Relaxed structures: P63mc CdS(0001)B on R-3c Al2O3(0001)

4 cells of CdS(0001)B on 3 of Al2O3(0001), with [2-1-10] along [10-10]; the film is strained by −0.9% and −0.9% in the plane and +0.9% along its normal. The learned potential PET-MAD placed the film on the substrate, for up to three pairs of terminations. DFT then relaxed up to 6 Å on each side of the interface, with the rest of the substrate held and the rest of the film rigid, and the same atoms of each slab alone.

The interface (48 Al, 28 Cd, 72 O and 28 S atoms), relaxed in r2SCAN+rVV10:
176
Lattice="0 8.2256 0 -7.1236 -4.1128 0 0 0 51.84" pbc="T T F"
Al -2.374 -1.37 6.502
Al -4.748 2.742 6.502
Al 0.001 2.742 6.502
O -6.32 -2.845 6.694
O -4.053 -1.332 6.694
O -6.249 0.062 6.694
O -1.5 0.062 6.694
O -3.945 1.268 6.694
O -6.427 2.781 6.694
O -1.678 2.781 6.694
O -3.874 4.175 6.694
O -1.571 5.381 6.694
Al -2.374 1.37 7.577
Al -4.749 5.483 7.577
Al 0 5.483 7.577
Al -4.749 0 7.84
Al 0 0 7.84
Al -2.374 4.112 7.84
O -5.489 -1.463 8.84
O -3.112 0.089 8.841
O -5.646 1.371 8.842
O -0.896 1.371 8.842
O -3.115 2.649 8.84
O -5.486 4.202 8.841
O -0.737 4.202 8.841
O -3.271 5.484 8.842
O -0.74 6.762 8.84
Al -4.749 2.741 9.716
Al 0 2.741 9.716
Al -2.374 6.854 9.716
Al -4.749 -2.742 10.172
Al -2.375 1.371 10.172
Al 0 5.484 10.172
O -6.396 -2.631 11.018
O -3.829 -1.371 11.018
O -6.396 -0.111 11.018
O -1.647 -0.111 11.018
O -4.022 1.482 11.018
O -6.203 2.742 11.018
O -1.454 2.742 11.018
O -4.022 4.001 11.018
O -1.647 5.595 11.018
Al -4.749 0 11.856
Al 0 0 11.856
Al -2.374 4.113 11.856
Al -2.374 -1.371 12.339
Al -4.749 2.742 12.339
Al 0 2.742 12.339
O -5.476 -1.259 13.177
O -3.295 0 13.177
O -5.476 1.26 13.177
O -0.727 1.259 13.177
O -3.102 2.853 13.177
O -5.669 4.113 13.177
O -0.92 4.113 13.177
O -3.102 5.372 13.177
O -0.727 6.966 13.177
Al -4.749 -2.742 14.015
Al -2.374 1.371 14.015
Al 0 5.484 14.015
Al -4.749 0 14.498
Al 0 0 14.498
Al -2.374 4.113 14.498
O -6.203 -2.742 15.336
O -4.022 -1.482 15.336
O -6.396 0.111 15.336
O -1.647 0.111 15.336
O -3.829 1.371 15.336
O -6.396 2.63 15.336
O -1.647 2.631 15.336
O -4.022 4.224 15.336
O -1.454 5.484 15.336
Al -2.374 -1.371 16.174
Al -4.749 2.742 16.174
Al 0 2.742 16.174
Al -4.749 -2.742 16.656
Al -2.374 1.371 16.656
Al 0 5.484 16.656
O -5.669 -1.371 17.494
O -3.102 -0.111 17.494
O -5.476 1.482 17.494
O -0.727 1.482 17.494
O -3.295 2.742 17.494
O -5.476 4.001 17.494
O -0.727 4.001 17.494
O -3.102 5.595 17.494
O -0.92 6.855 17.494
Al -7.115 -4.108 18.327
Al -4.749 -0.009 18.327
Al -2.383 4.118 18.327
Al -7.116 -1.357 18.814
Al -4.765 2.742 18.814
Al -2.367 6.841 18.814
O -6.403 -2.833 19.653
O -4.001 -1.263 19.653
O -6.214 0.018 19.665
O -1.471 0.021 19.675
O -3.995 1.264 19.674
O -6.407 2.836 19.665
O -1.656 2.829 19.675
O -3.843 4.097 19.653
O -1.626 5.372 19.665
Al -2.374 1.371 20.53
Al -4.749 -2.741 20.633
Al 0 5.484 20.674
Al -4.722 0.004 20.925
Al -0.016 0.022 20.925
Al -2.385 4.088 20.925
O -5.391 -1.406 21.763
O -5.597 1.302 21.834
O -0.823 4.197 21.834
O -5.584 4.26 21.762
O -3.271 5.373 21.763
O -0.703 6.841 21.834
O -3.089 0.006 21.873
O -0.834 1.435 21.873
O -3.199 2.673 21.873
Al -6.979 -1.25 22.318
Al -4.926 2.808 22.317
Al -2.342 6.669 22.319
Cd -2.375 1.371 23.421
S -6.316 -0.899 24.675
S -5.56 3.208 24.674
S -2.37 5.928 24.676
Cd -4.749 -2.741 25.529
Cd -4.945 1 25.739
S -2.371 1.378 25.74
Cd -1.409 3.792 25.741
Cd -0.764 7.56 25.741
S -4.747 -2.737 28.123
S -4.782 1.354 28.266
S -1.185 3.474 28.267
S -1.148 7.526 28.268
Cd -5.933 -0.679 29.101
Cd -2.371 1.377 29.101
Cd -5.933 3.434 29.101
Cd -2.371 5.49 29.101
S -5.933 -0.679 31.637
S -2.371 1.378 31.637
S -5.933 3.434 31.637
S -2.371 5.49 31.637
Cd -4.745 -2.735 32.51
Cd -1.183 -0.679 32.51
Cd -4.745 1.378 32.51
Cd -1.183 3.434 32.51
S -4.746 -2.735 35.046
S -1.184 -0.679 35.046
S -4.746 1.378 35.046
S -1.184 3.434 35.046
Cd -5.933 -0.679 35.919
Cd -2.371 1.377 35.919
Cd -5.933 3.434 35.919
Cd -2.371 5.49 35.919
S -5.933 -0.679 38.455
S -2.371 1.378 38.455
S -5.933 3.434 38.455
S -2.371 5.49 38.455
Cd -4.745 -2.735 39.328
Cd -1.183 -0.679 39.328
Cd -4.745 1.378 39.328
Cd -1.183 3.434 39.328
S -4.744 1.38 41.812
S -4.767 -2.734 41.875
S -1.166 -0.651 41.875
S -1.172 3.414 41.874
Cd -2.365 5.496 42.664
Cd -5.902 -0.628 42.772
Cd -2.43 1.378 42.782
Cd -5.899 3.384 42.785
S -2.364 5.499 45.243
S -5.807 -0.459 45.292
S -2.607 1.387 45.302
S -5.807 3.239 45.304
Cd -4.904 -2.722 45.363
Cd -1.097 -0.523 45.368
Cd -1.093 3.297 45.36

The strained slab of P63mc CdS(0001)B alone (28 Cd and 28 S atoms), relaxed in r2SCAN+rVV10:
56
Lattice="0 8.2256 0 -7.1236 -4.1128 0 0 0 34.56" pbc="T T F"
Cd -0.005 1.374 6.475
S -2.372 5.491 7.327
S -5.979 -0.76 7.481
S -2.287 1.378 7.494
S -5.981 3.509 7.488
Cd -4.754 1.371 8.188
Cd -1.279 3.593 8.463
Cd -4.564 5.483 8.461
Cd -1.281 7.385 8.466
S -4.743 1.379 10.778
S -4.738 -2.734 10.964
S -1.182 -0.681 10.967
S -1.182 3.439 10.966
Cd -5.928 -0.677 11.774
Cd -2.367 1.38 11.774
Cd -5.928 3.436 11.774
Cd -2.367 5.493 11.774
S -5.928 -0.676 14.31
S -2.367 1.38 14.31
S -5.928 3.436 14.31
S -2.367 5.493 14.31
Cd -4.741 -2.733 15.183
Cd -1.179 -0.676 15.183
Cd -4.741 1.38 15.183
Cd -1.179 3.436 15.183
S -4.741 -2.733 17.719
S -1.179 -0.676 17.719
S -4.741 1.38 17.719
S -1.179 3.436 17.719
Cd -5.928 -0.677 18.592
Cd -2.367 1.38 18.592
Cd -5.928 3.436 18.592
Cd -2.367 5.493 18.592
S -5.928 -0.676 21.128
S -2.367 1.38 21.128
S -5.928 3.436 21.128
S -2.367 5.493 21.128
Cd -4.741 -2.733 22.002
Cd -1.179 -0.676 22.002
Cd -4.741 1.38 22.002
Cd -1.179 3.436 22.002
S -4.762 -2.732 24.548
S -1.162 -0.649 24.548
S -4.74 1.383 24.485
S -1.168 3.416 24.547
Cd -2.36 5.498 25.337
Cd -5.898 -0.626 25.445
Cd -2.425 1.38 25.455
Cd -5.894 3.386 25.458
S -2.359 5.501 27.916
Cd -4.899 -2.719 28.036
S -5.802 -0.457 27.965
Cd -1.092 -0.521 28.042
S -2.603 1.389 27.975
S -5.802 3.241 27.977
Cd -1.089 3.299 28.034

The interface (48 Al, 28 Cd, 72 O and 28 S atoms), relaxed in r2SCAN+rVV10:
176
Lattice="0 8.2256 0 -7.1236 -4.1128 0 0 0 56" pbc="T T F"
Al -2.374 -1.37 7.501
Al -4.748 2.742 7.501
Al 0.001 2.742 7.501
O -6.32 -2.845 7.694
O -4.053 -1.332 7.693
O -6.249 0.062 7.694
O -1.5 0.062 7.694
O -3.945 1.268 7.694
O -6.427 2.781 7.693
O -1.678 2.781 7.693
O -3.874 4.175 7.694
O -1.571 5.381 7.694
Al -2.374 1.37 8.576
Al -4.749 5.483 8.576
Al 0 5.483 8.576
Al -4.749 0 8.84
Al 0 0 8.84
Al -2.374 4.112 8.84
O -5.489 -1.463 9.84
O -3.112 0.089 9.841
O -5.646 1.371 9.841
O -0.896 1.371 9.841
O -3.115 2.649 9.84
O -5.486 4.202 9.841
O -0.737 4.202 9.841
O -3.271 5.484 9.841
O -0.74 6.762 9.84
Al -4.749 2.741 10.715
Al 0 2.741 10.715
Al -2.374 6.854 10.715
Al -4.749 -2.742 11.172
Al -2.375 1.371 11.172
Al 0 5.484 11.172
O -6.396 -2.631 12.018
O -3.829 -1.371 12.018
O -6.396 -0.111 12.018
O -1.647 -0.111 12.018
O -4.022 1.482 12.018
O -6.203 2.742 12.018
O -1.454 2.742 12.018
O -4.022 4.001 12.018
O -1.647 5.595 12.018
Al -4.749 0 12.856
Al 0 0 12.856
Al -2.374 4.113 12.856
Al -2.374 -1.371 13.338
Al -4.749 2.742 13.338
Al 0 2.742 13.338
O -5.476 -1.259 14.176
O -3.295 0 14.176
O -5.476 1.26 14.176
O -0.727 1.259 14.176
O -3.102 2.853 14.176
O -5.669 4.113 14.176
O -0.92 4.113 14.176
O -3.102 5.372 14.176
O -0.727 6.966 14.176
Al -4.749 -2.742 15.014
Al -2.374 1.371 15.014
Al 0 5.484 15.014
Al -4.749 0 15.497
Al 0 0 15.497
Al -2.374 4.113 15.497
O -6.203 -2.742 16.335
O -4.022 -1.482 16.335
O -6.396 0.111 16.335
O -1.647 0.111 16.335
O -3.829 1.371 16.335
O -6.396 2.63 16.335
O -1.647 2.631 16.335
O -4.022 4.224 16.335
O -1.454 5.484 16.335
Al -2.374 -1.371 17.173
Al -4.749 2.742 17.173
Al 0 2.742 17.173
Al -4.749 -2.742 17.656
Al -2.374 1.371 17.656
Al 0 5.484 17.656
O -5.669 -1.371 18.494
O -3.102 -0.111 18.494
O -5.476 1.482 18.494
O -0.727 1.482 18.494
O -3.295 2.742 18.494
O -5.476 4.001 18.494
O -0.727 4.001 18.494
O -3.102 5.595 18.494
O -0.92 6.855 18.494
Al -4.749 -0.001 19.337
Al -2.373 4.115 19.324
Al 0 8.224 19.322
Al -7.123 -1.36 19.812
Al -4.755 2.735 19.81
Al -2.368 6.848 19.813
O -1.47 0.011 20.644
O -1.654 2.838 20.646
O -6.381 -2.836 20.66
O -4.018 -1.27 20.684
O -6.215 0.002 20.691
O -4.002 1.257 20.665
O -6.386 2.842 20.669
O -3.852 4.108 20.662
O -1.64 5.381 20.664
Al -2.368 1.369 21.569
Al -4.753 5.48 21.584
Al -7.118 1.379 21.684
Al -0.005 0.004 21.913
Al -2.381 4.099 21.911
Al -4.742 0.013 21.955
O -5.593 1.328 22.84
O -0.883 1.351 22.767
O -3.095 2.659 22.814
O -5.555 4.242 22.833
O -0.833 4.231 22.815
O -3.28 5.418 22.791
O -0.689 6.832 22.797
O -5.475 -1.409 22.864
O -3.129 0.055 22.864
Al -4.773 2.764 23.307
Al -0.045 2.794 23.308
Al -2.317 6.765 23.306
Cd -4.781 -2.575 24.721
Cd -2.304 1.212 24.687
S -2.593 -1.464 25.588
S -0.222 2.439 25.581
S -4.283 3.177 25.575
Cd -1.808 4.4 26.285
Cd -6.032 3.62 27.347
S -4.896 -2.491 28.633
S -1.118 -0.312 28.651
S -1.407 3.836 28.746
S -4.906 1.647 28.812
Cd -3.629 -0.44 29.535
Cd -0.105 1.819 29.64
Cd -3.741 3.718 29.703
Cd -0.153 5.786 29.711
S -3.661 -0.333 32.184
S -0.099 1.724 32.184
S -3.661 3.78 32.184
S -0.099 5.836 32.184
Cd -4.848 -2.39 33.057
Cd -1.286 -0.333 33.057
Cd -4.848 1.723 33.057
Cd -1.286 3.78 33.057
S -4.848 -2.389 35.593
S -1.286 -0.333 35.593
S -4.848 1.723 35.593
S -1.286 3.78 35.593
Cd -3.66 -0.333 36.467
Cd -0.099 1.723 36.467
Cd -3.66 3.78 36.467
Cd -0.099 5.836 36.467
S -3.661 -0.333 39.002
S -0.099 1.724 39.002
S -3.661 3.78 39.002
S -0.099 5.836 39.002
Cd -4.848 -2.39 39.876
Cd -1.286 -0.333 39.876
Cd -4.848 1.723 39.876
Cd -1.286 3.78 39.876
S -4.848 -2.389 42.411
S -1.286 -0.333 42.411
S -4.848 1.723 42.411
S -1.286 3.78 42.411
Cd -3.635 -0.301 43.173
Cd -0.124 1.746 43.247
Cd -3.655 3.756 43.168
Cd -0.094 5.886 43.531
S -3.692 -0.454 45.666
S -3.637 3.581 45.652
Cd -4.771 -2.571 45.753
S -0.07 1.374 45.795
S -0.253 5.719 46.281
Cd -1.46 3.383 46.825
Cd -4.816 1.6 46.879
Cd -1.594 -0.296 47.063
S -2.598 1.672 48.531

The strained slab of P63mc CdS(0001)B alone (28 Cd and 28 S atoms), relaxed in r2SCAN+rVV10:
56
Lattice="0 8.2256 0 -7.1236 -4.1128 0 0 0 38.4" pbc="T T F"
S -0.118 1.748 7.56
S -3.578 3.741 7.561
S -0.122 5.737 7.561
Cd -5.061 -2.821 8.572
Cd -0.814 -0.369 8.569
Cd -5.064 2.08 8.569
Cd -1.273 3.743 8.588
S -4.824 -2.423 11.062
S -1.275 -0.373 11.061
S -4.824 1.674 11.059
S -1.268 3.739 11.135
Cd -0.082 1.683 11.946
Cd -3.641 3.736 11.946
Cd -0.082 5.791 11.946
Cd -3.642 -0.376 11.951
S -3.633 -0.374 14.478
S -0.071 1.682 14.478
S -3.633 3.738 14.478
S -0.071 5.795 14.478
Cd -4.82 -2.431 15.351
Cd -1.259 -0.375 15.351
Cd -4.82 1.682 15.351
Cd -1.259 3.738 15.351
S -4.82 -2.431 17.887
S -1.259 -0.374 17.887
S -4.82 1.682 17.887
S -1.259 3.738 17.887
Cd -3.633 -0.374 18.76
Cd -0.071 1.682 18.76
Cd -3.633 3.738 18.76
Cd -0.071 5.795 18.76
S -3.633 -0.374 21.296
S -0.071 1.682 21.296
S -3.633 3.738 21.296
S -0.071 5.795 21.296
Cd -4.82 -2.431 22.169
Cd -1.259 -0.375 22.169
Cd -4.82 1.682 22.169
Cd -1.259 3.738 22.169
S -4.82 -2.431 24.705
S -1.259 -0.374 24.705
S -4.82 1.682 24.705
S -1.259 3.738 24.705
Cd -3.607 -0.342 25.466
Cd -0.097 1.704 25.54
Cd -3.627 3.714 25.461
Cd -0.067 5.844 25.824
S -3.61 3.54 27.946
Cd -4.744 -2.613 28.047
S -3.665 -0.496 27.96
S -0.043 1.333 28.088
S -0.226 5.677 28.574
Cd -1.433 3.342 29.118
Cd -4.788 1.559 29.172
Cd -1.567 -0.338 29.357
S -2.571 1.631 30.825
